Relaxed crystal structures

CsTi2O4F (Pna21), relaxed in HSE06:
{"group": "Pna2_1", "cell": {"a": 13.845, "b": 6.861, "c": 11.147}, "sites": [["Cs", "4a", 0.3776, 0.7729, 0.665], ["Cs", "4a", 0.112, 0.6936, 0.9107], ["Ti", "4a", 0.3973, 0.4975, 0.9814], ["Ti", "4a", 0.2455, 0.254, 0.7311], ["Ti", "4a", 0.5006, 0.3118, 0.7322], ["Ti", "4a", 0.1825, 0.5016, 0.4786], ["O", "4a", 0.4826, 0.4768, 0.8561], ["O", "4a", 0.5157, 0.4617, 0.5993], ["O", "4a", 0.3891, 0.1896, 0.7121], ["O", "4a", 0.6141, 0.1788, 0.7495], ["O", "4a", 0.1187, 0.2788, 0.4462], ["O", "4a", 0.1181, 0.7292, 0.51], ["O", "4a", 0.2578, 0.5575, 0.3497], ["O", "4a", 0.2601, 0.4346, 0.6019], ["F", "4a", 0.2171, 0.9538, 0.3491], ["F", "4a", 0.2171, 0.0529, 0.6051]]}

RbTi2O4F (Pna21), relaxed in HSE06:
{"group": "Pna2_1", "cell": {"a": 13.662, "b": 6.724, "c": 11.155}, "sites": [["Rb", "4a", 0.3708, 0.7664, 0.671], ["Rb", "4a", 0.1121, 0.6947, 0.9067], ["Ti", "4a", 0.4008, 0.4986, 0.9711], ["Ti", "4a", 0.2463, 0.2531, 0.7198], ["Ti", "4a", 0.5006, 0.3088, 0.7208], ["Ti", "4a", 0.1858, 0.5018, 0.4677], ["O", "4a", 0.4857, 0.4793, 0.8443], ["O", "4a", 0.5099, 0.4643, 0.5883], ["O", "4a", 0.3892, 0.177, 0.7034], ["O", "4a", 0.614, 0.1698, 0.7358], ["O", "4a", 0.1166, 0.2807, 0.4361], ["O", "4a", 0.1179, 0.7277, 0.4986], ["O", "4a", 0.2618, 0.552, 0.3376], ["O", "4a", 0.2656, 0.4349, 0.5902], ["F", "4a", 0.2175, 0.9587, 0.3373], ["F", "4a", 0.2171, 0.0486, 0.5938]]}

Cs2Ti6O13 (C2/m), no spin, relaxed in HSE06:
{"group": "C2/m", "cell": {"a": 16.478, "b": 3.824, "c": 9.108, "beta": 102.09}, "sites": [["Cs", "4i", 0.4578, 0, 0.2677], ["Ti", "4i", 0.114, 0, 0.0928], ["Ti", "4i", 0.1789, 0, 0.4369], ["Ti", "4i", 0.236, 0, 0.7862], ["O", "2a", 0, 0, 0], ["O", "4i", 0.2369, 0, 0.2346], ["O", "4i", 0.0886, 0, 0.2848], ["O", "4i", 0.296, 0, 0.5715], ["O", "4i", 0.1458, 0, 0.612], ["O", "4i", 0.3585, 0, 0.896], ["O", "4i", 0.1723, 0, 0.9156]]}

K5Ti4O6F9 (P-3m1), relaxed in HSE06:
{"group": "P-3m1", "cell": {"a": 5.604, "c": 11.781}, "sites": [["K", "1a", 0, 0, 0], ["K", "2d", "1/3", "2/3", 0.7942], ["K", "2d", "1/3", "2/3", 0.4363], ["Ti", "2c", 0, 0, 0.2808], ["Ti", "2d", "1/3", "2/3", 0.1224], ["F", "3e", 0.5, 0, 0], ["O", "6i", 0.1673, 0.8327, 0.1922], ["F", "6i", 0.1557, 0.8443, 0.6216]]}

Rb5Ti4O6F9 (P-3m1), relaxed in HSE06:
{"group": "P-3m1", "cell": {"a": 5.71, "c": 12.132}, "sites": [["Rb", "1a", 0, 0, 0], ["Rb", "2d", "1/3", "2/3", 0.8015], ["Rb", "2d", "1/3", "2/3", 0.4327], ["Ti", "2c", 0, 0, 0.2751], ["Ti", "2d", "1/3", "2/3", 0.1232], ["F", "3e", 0.5, 0, 0], ["O", "6i", 0.1689, 0.8311, 0.1905], ["F", "6i", 0.1509, 0.8491, 0.6288]]}

Rb5Ti4O6F9 (P63/mmc), relaxed in HSE06:
{"group": "P6_3/mmc", "cell": {"a": 5.776, "c": 24.323}, "sites": [["Rb", "2b", 0, 0, 0.25], ["Rb", "4f", "1/3", "2/3", 0.6536], ["Rb", "4f", "1/3", "2/3", 0.4676], ["Ti", "4e", 0, 0, 0.389], ["Ti", "4f", "1/3", "2/3", 0.3158], ["F", "6h", 0.4736, 0.9472, 0.25], ["O", "12k", 0.1677, 0.3354, 0.3472], ["F", "12k", 0.8494, 0.6988, 0.4362]]}

Cs5Ti4O6F9 (P63/mmc), relaxed in HSE06:
{"group": "P6_3/mmc", "cell": {"a": 5.948, "c": 25.228}, "sites": [["Cs", "2b", 0, 0, 0.25], ["Cs", "4f", "1/3", "2/3", 0.6592], ["Cs", "4f", "1/3", "2/3", 0.4646], ["Ti", "4e", 0, 0, 0.3848], ["Ti", "4f", "1/3", "2/3", 0.3155], ["F", "6h", 0.4677, 0.9354, 0.25], ["O", "12k", 0.1703, 0.3406, 0.3457], ["F", "12k", 0.8557, 0.7114, 0.4307]]}

Cs5Ti4O6F9 (P63/mmc), no spin, relaxed in HSE06:
{"group": "P6_3/mmc", "cell": {"a": 5.948, "c": 25.226}, "sites": [["Cs", "2b", 0, 0, 0.25], ["Cs", "4f", "1/3", "2/3", 0.0354], ["Cs", "4f", "1/3", "2/3", 0.6592], ["Ti", "4e", 0, 0, 0.1152], ["Ti", "4f", "1/3", "2/3", 0.1845], ["O", "12k", 0.1703, 0.3406, 0.1543], ["F", "6h", 0.4677, 0.9354, 0.25], ["F", "12k", 0.1443, 0.2886, 0.5693]]}

Rb5Ti4O6F9 (C2/m), relaxed in HSE06:
{"group": "C2/m", "cell": {"a": 10.165, "b": 5.768, "c": 24.191, "beta": 91.45}, "sites": [["Rb", "4i", 0.0061, 0, 0.2497], ["Rb", "4i", 0.6716, 0, 0.3456], ["Rb", "4i", 0.6729, 0, 0.1537], ["Rb", "4i", 0.3352, 0, 0.466], ["Rb", "4i", 0.3346, 0, 0.0323], ["Ti", "4i", 0.9904, 0, 0.3915], ["Ti", "4i", 0.3584, 0, 0.3069], ["Ti", "4i", 0.3435, 0, 0.1843], ["Ti", "4i", 0.0087, 0, 0.111], ["O", "4i", 0.4673, 0, 0.2525], ["F", "8j", 0.2568, 0.2151, 0.2533], ["F", "4i", 0.1671, 0, 0.3477], ["O", "8j", 0.9207, 0.2462, 0.3488], ["O", "4i", 0.1682, 0, 0.1532], ["O", "8j", 0.9193, 0.2537, 0.153], ["F", "4i", 0.8515, 0, 0.4391], ["F", "8j", 0.0819, 0.223, 0.4366], ["F", "4i", 0.8539, 0, 0.0637], ["F", "8j", 0.0755, 0.2282, 0.0637]]}

Rb5Ti4O6F9 (C2/c), relaxed in HSE06:
{"group": "C2/c", "cell": {"a": 5.897, "b": 10.07, "c": 24.025, "beta": 91.41}, "sites": [["Rb", "4e", 0, 0.9912, 0.25], ["Rb", "8f", 0.0062, 0.6608, 0.3443], ["Rb", "8f", 0.0028, 0.3324, 0.466], ["Ti", "8f", 0.9816, -0.0001, 0.3914], ["Ti", "8f", 0.0311, 0.3128, 0.3065], ["F", "4e", 0, 0.4823, 0.25], ["O", "8f", 0.2079, 0.2669, 0.2513], ["O", "8f", 0.0064, 0.1605, 0.3476], ["O", "8f", 0.2584, 0.4165, 0.3494], ["F", "8f", 0.752, 0.4132, 0.347], ["F", "8f", 0.0151, 0.8465, 0.4366], ["F", "8f", 0.2309, 0.0692, 0.4364], ["F", "8f", 0.7791, 0.0758, 0.4392]]}

Rb5Ti4O6F9 (Cm), relaxed in HSE06:
{"group": "Cm", "cell": {"a": 10.06, "b": 5.815, "c": 24.391, "beta": 88.53}, "sites": [["Rb", "2a", 0.995, 0, 0.25], ["Rb", "2a", 0.6778, 0, 0.3481], ["Rb", "2a", 0.6492, 0, 0.154], ["Rb", "2a", 0.3482, 0, 0.4715], ["Rb", "2a", 0.3202, 0, 0.0336], ["Rb", "2a", 0.0021, 0, 0.7515], ["Rb", "2a", 0.3411, 0, 0.6558], ["Rb", "2a", 0.3295, 0, 0.8478], ["Rb", "2a", 0.682, 0, 0.538], ["Rb", "2a", 0.6551, 0, 0.9699], ["Ti", "2a", 0.0237, 0, 0.3963], ["Ti", "2a", 0.3188, 0, 0.2968], ["Ti", "2a", 0.3091, 0, 0.1821], ["Ti", "2a", 0.9783, 0, 0.11], ["Ti", "2a", 0.01, 0, 0.6133], ["Ti", "2a", -0.0063, 0, 0.8897], ["Ti", "2a", 0.6724, 0, 0.6857], ["Ti", "2a", 0.6647, 0, 0.8171], ["O", "2a", 0.1658, 0, 0.3501], ["O", "4b", 0.2747, 0.2105, 0.2501], ["O", "2a", 0.1524, 0, 0.1522], ["O", "4b", 0.9028, 0.25, 0.151], ["O", "2a", 0.8402, 0, 0.6542], ["O", "2a", 0.828, 0, 0.8476], ["O", "4b", 0.0921, 0.2521, 0.6541], ["O", "4b", 0.08, 0.252, 0.8476], ["F", "2a", 0.4991, 0, 0.2672], ["F", "4b", 0.926, 0.2383, 0.3542], ["F", "2a", 0.8626, 0, 0.4411], ["F", "4b", 0.0876, 0.2315, 0.4405], ["F", "2a", 0.8344, 0, 0.0625], ["F", "4b", 0.0635, 0.2222, 0.0627], ["F", "2a", 0.5291, 0, 0.7504], ["F", "4b", 0.7385, 0.2091, 0.7505], ["F", "2a", 0.1628, 0, 0.5654], ["F", "2a", 0.1408, 0, 0.9359], ["F", "4b", 0.9384, 0.2247, 0.5658], ["F", "4b", 0.9159, 0.2244, 0.9362]]}
